Computed properties of Bi2AlS4I (C2/m)

Bi2AlS4I was modelled from Bi2InS4I (C2/m; itself a constructed crystal) by replacing In by Al.

We optimised the atoms and lattice with plane-wave PBEsol in GPAW, keeping the symmetry. We then ran the hybrid HSE06 (VASP) on the result. For comparison we relaxed it with the machine-learned potential PET-MAD-S 1.6 and r2SCAN (VASP).

Computing times, on virtual CPUs of a shared Intel Xeon server
Method | k-points | One run
PBEsol (GPAW) | 7×7×3 | 2.8 min on 4 CPUs
r2SCAN (VASP) | 7×7×3 | not given
HLE17 (VASP) | 7×7×3 | not given
HSE06 (VASP) | 4×4×2 | not given
PET-MAD-S 1.6 | n/a | under 1 s on 1 CPU
One run is the wall time to compute the 8-atom cell from scratch, at fixed geometry with those k-points, plus any analysis of its bands, orbitals and charges, which differs between methods.

Spin-orbit coupling is left out of the properties listed below, though the crystal holds Bi and I. The formation energy's elemental references include the I2 molecule and the S8 molecule.

Band gap (eV): PBEsol gives 1.49, HSE06 gives 2.30, r2SCAN gives 1.76
Formation energy (eV/atom): PBEsol gives −0.661, PET-MAD-S 1.6 gives −0.733, r2SCAN gives −0.702
Volume per atom (Å³): PBEsol gives 25.39, PET-MAD-S 1.6 gives 26.11, r2SCAN gives 26.45
Bulk modulus (GPa): PET-MAD-S 1.6 gives 34
Harmonic-mean electron mass (m_e): PBEsol gives 0.220

In PBEsol the gap is nearly direct; the valence edge is mainly I p.

At 0 K, PET-MAD-S 1.6 finds no imaginary vibration in a supercell of 32 atoms.

Monoclinic, C2/m (No. 12), with a = 11.957 Å, b = 3.807 Å, c = 10.001 Å, β = 116.8°
S 4i (0.1515, 0, 0.2529), 4i (0.3909, 0, 0.0572)
Al 2a (0, 0, 0)
I 2d (0, 1/2, 1/2)
Bi 4i (0.2053, 0, 0.7771)

Al has 6 S at 2.35 to 2.52 Å; Bi has 2 I at 3.35 and 3 S at 2.67 to 2.68 Å.